Relaxed structures: P63/mmc Mg(0001) on Pm-3m ZrRu(111)

9 cells of Mg(0001) on 4 of ZrRu(111), with [2-1-10] along [10-1]; the film is strained by −2.4% and −2.4% in the plane and +1.2% along its normal. The learned potential PET-MAD placed the film on the substrate, for up to three pairs of terminations. DFT then relaxed up to 6 Å on each side of the interface, with the rest of the substrate held and the rest of the film rigid, and the same atoms of each slab alone.

The interface (Mg45Ru28Zr28), relaxed in r2SCAN+rVV10:
101
Lattice="9.204 0 0 -4.602 7.9709 0 0 0 38.4" pbc="T T F"
Zr 0.001 2.656 6.9
Zr 4.603 2.656 6.9
Zr -2.3 6.641 6.9
Zr 2.302 6.641 6.9
Ru 2.299 1.324 7.845
Ru 6.901 1.324 7.845
Ru -0.002 5.309 7.845
Ru 4.6 5.309 7.845
Zr 2.3 3.983 8.593
Zr 6.902 3.983 8.593
Zr -0.001 7.969 8.593
Zr 4.601 7.969 8.593
Ru -0.002 2.654 9.567
Ru 4.6 2.654 9.567
Ru -2.303 6.64 9.567
Ru 2.299 6.64 9.567
Zr 2.3 1.328 10.522
Zr 6.902 1.328 10.522
Zr -0.001 5.313 10.522
Zr 4.601 5.313 10.522
Ru 2.3 3.984 11.467
Ru 6.902 3.984 11.467
Ru -0.001 7.969 11.467
Ru 4.601 7.969 11.467
Zr 0 2.657 12.419
Zr 4.602 2.657 12.419
Zr -2.301 6.642 12.419
Zr 2.301 6.642 12.419
Ru 2.301 1.328 13.358
Ru 6.903 1.328 13.358
Ru 0 5.314 13.358
Ru 4.602 5.314 13.358
Zr -2.299 3.991 14.311
Zr 2.305 3.983 14.338
Zr -4.592 7.965 14.307
Zr -0.004 7.966 14.311
Ru -0.001 2.655 15.203
Ru 4.608 2.654 15.2
Ru -2.299 6.641 15.216
Ru 2.302 6.644 15.203
Zr 2.3 1.291 16.221
Zr 6.911 1.324 16.18
Zr -0.028 5.33 16.215
Zr 4.633 5.333 16.221
Ru -2.298 3.993 17.017
Ru 2.31 3.98 17.003
Ru -4.589 7.963 17.016
Ru -0.005 7.964 17.017
Zr 0.024 2.67 18.065
Zr 4.595 2.66 18.054
Zr 2.301 6.616 18.065
Zr -2.288 6.635 18.341
Ru 6.907 1.326 18.774
Ru 2.303 1.362 18.871
Ru 0.032 5.295 18.872
Ru 4.572 5.294 18.87
Mg 4.763 0.083 19.777
Mg 9.058 0.082 19.764
Mg 6.91 3.804 19.777
Mg 0.69 3.057 20.91
Mg 3.867 3.078 20.88
Mg 2.296 5.835 20.907
Mg 2.3 0.455 21.328
Mg -0.746 5.742 21.342
Mg 5.355 5.747 21.328
Mg 6.925 1.314 21.668
Mg 2.304 3.978 23.547
Mg 3.956 1.312 23.65
Mg 5.439 3.883 23.65
Mg 0.673 1.331 23.664
Mg -0.787 3.893 23.674
Mg 0.834 6.698 23.674
Mg 3.782 6.714 23.664
Mg -2.286 6.629 23.793
Mg 2.307 0.434 26.277
Mg 5.375 0.434 26.277
Mg 8.443 0.434 26.277
Mg 0.773 3.091 26.277
Mg 3.841 3.091 26.277
Mg 6.909 3.091 26.277
Mg -0.761 5.748 26.277
Mg 2.307 5.748 26.277
Mg 5.375 5.748 26.277
Mg 0.774 1.318 28.901
Mg 3.842 1.318 28.901
Mg 6.91 1.318 28.901
Mg -0.76 3.975 28.901
Mg 2.308 3.975 28.901
Mg 5.376 3.975 28.901
Mg -2.294 6.632 28.901
Mg 0.774 6.632 28.901
Mg 3.842 6.632 28.901
Mg 2.307 0.434 31.546
Mg 5.375 0.434 31.546
Mg 8.443 0.434 31.546
Mg 0.773 3.091 31.546
Mg 3.841 3.091 31.546
Mg 6.909 3.091 31.546
Mg -0.761 5.748 31.546
Mg 2.307 5.748 31.546
Mg 5.375 5.748 31.546

The strained slab of P63/mmc Mg(0001) alone (Mg45), relaxed in r2SCAN+rVV10:
45
Lattice="9.204 0 0 -4.602 7.9709 0 0 0 24" pbc="T T F"
Mg 2.294 0.436 6.749
Mg 5.362 0.433 6.742
Mg 8.431 0.432 6.736
Mg 0.76 3.09 6.742
Mg 3.83 3.091 6.739
Mg 6.898 3.09 6.739
Mg -0.775 5.747 6.737
Mg 2.296 5.745 6.734
Mg 5.364 5.749 6.74
Mg 0.763 1.321 9.383
Mg 3.833 1.319 9.386
Mg 6.899 1.32 9.383
Mg -0.771 3.978 9.385
Mg 2.298 3.977 9.38
Mg 5.366 3.977 9.378
Mg -2.304 6.634 9.382
Mg 0.765 6.632 9.38
Mg 3.832 6.634 9.382
Mg 2.295 0.433 11.998
Mg 5.363 0.433 11.998
Mg 8.431 0.433 11.998
Mg 0.761 3.09 11.998
Mg 3.829 3.09 11.998
Mg 6.897 3.09 11.998
Mg -0.773 5.747 11.998
Mg 2.295 5.747 11.998
Mg 5.363 5.747 11.998
Mg 0.762 1.317 14.621
Mg 3.83 1.317 14.621
Mg 6.898 1.317 14.621
Mg -0.772 3.974 14.621
Mg 2.296 3.974 14.621
Mg 5.364 3.974 14.621
Mg -2.306 6.631 14.621
Mg 0.762 6.631 14.621
Mg 3.83 6.631 14.621
Mg 2.295 0.433 17.266
Mg 5.363 0.433 17.266
Mg 8.431 0.433 17.266
Mg 0.761 3.09 17.266
Mg 3.829 3.09 17.266
Mg 6.897 3.09 17.266
Mg -0.773 5.747 17.266
Mg 2.295 5.747 17.266
Mg 5.363 5.747 17.266

The interface (Mg45Ru28Zr28), relaxed in r2SCAN+rVV10:
101
Lattice="9.204 0 0 -4.602 7.9709 0 0 0 38.4" pbc="T T F"
Ru 2.299 1.32 6.763
Ru 6.901 1.32 6.763
Ru -0.002 5.306 6.763
Ru 4.6 5.306 6.763
Zr 2.302 3.979 7.327
Zr 6.904 3.979 7.327
Zr 0.001 7.964 7.327
Zr 4.603 7.964 7.327
Ru -0.001 2.655 8.349
Ru 4.601 2.655 8.349
Ru -2.302 6.64 8.349
Ru 2.3 6.64 8.349
Zr 2.302 1.326 9.224
Zr 6.904 1.326 9.224
Zr 0.001 5.312 9.224
Zr 4.603 5.312 9.224
Ru 2.3 3.983 10.162
Ru 6.902 3.983 10.162
Ru -0.001 7.969 10.162
Ru 4.601 7.969 10.162
Zr 0.001 2.657 11.095
Zr 4.603 2.657 11.095
Zr -2.3 6.642 11.095
Zr 2.302 6.642 11.095
Ru 2.301 1.328 12.057
Ru 6.903 1.328 12.057
Ru 0 5.314 12.057
Ru 4.602 5.314 12.057
Zr 0 0 12.996
Zr 4.602 0 12.996
Zr -2.301 3.985 12.996
Zr 2.301 3.985 12.996
Ru 0.011 2.651 13.928
Ru 4.595 2.651 13.93
Ru 2.303 6.642 13.88
Ru -2.298 6.653 13.93
Zr 4.631 5.299 14.848
Zr 2.307 1.326 14.906
Zr 6.912 1.362 14.852
Zr -0.024 5.291 14.852
Ru 0.017 0.006 15.815
Ru 4.595 0.005 15.812
Ru -2.295 3.984 15.791
Ru 2.306 3.971 15.814
Zr 2.301 6.645 16.596
Zr 0.055 2.627 16.823
Zr 4.562 2.638 16.815
Zr -2.302 6.69 16.817
Ru 6.911 1.335 17.559
Ru 0 5.308 17.559
Ru 4.612 5.311 17.565
Ru 2.319 1.322 17.837
Zr -2.29 3.981 18.417
Zr 0.228 7.842 18.547
Zr 2.311 4.279 18.564
Zr 4.356 7.82 18.568
Mg 0.749 2.233 20.296
Mg 3.883 2.246 20.296
Mg -2.297 7.492 20.302
Mg 6.908 1.818 20.5
Mg -0.418 5.079 20.498
Mg 5.067 5.058 20.534
Mg 2.319 4.786 21.576
Mg 0.68 7.588 21.581
Mg 3.934 7.574 21.581
Mg -0.702 3.078 23.226
Mg 5.355 3.071 23.222
Mg -2.27 5.808 23.224
Mg 0.836 0.468 23.911
Mg 3.823 0.466 23.93
Mg 6.918 0.502 23.922
Mg 2.328 3.052 23.909
Mg 0.738 5.736 23.924
Mg 3.919 5.723 23.918
Mg 0.779 2.223 26.431
Mg 3.847 2.223 26.431
Mg 6.915 2.223 26.431
Mg -0.755 4.88 26.431
Mg 2.313 4.88 26.431
Mg 5.381 4.88 26.431
Mg -2.289 7.537 26.431
Mg 0.779 7.537 26.431
Mg 3.847 7.537 26.431
Mg 0.78 0.45 29.054
Mg 3.848 0.45 29.054
Mg 6.916 0.45 29.054
Mg -0.754 3.107 29.054
Mg 2.314 3.107 29.054
Mg 5.382 3.107 29.054
Mg -2.288 5.764 29.054
Mg 0.78 5.764 29.054
Mg 3.848 5.764 29.054
Mg 0.779 2.223 31.699
Mg 3.847 2.223 31.699
Mg 6.915 2.223 31.699
Mg -0.755 4.88 31.699
Mg 2.313 4.88 31.699
Mg 5.381 4.88 31.699
Mg -2.289 7.537 31.699
Mg 0.779 7.537 31.699
Mg 3.847 7.537 31.699
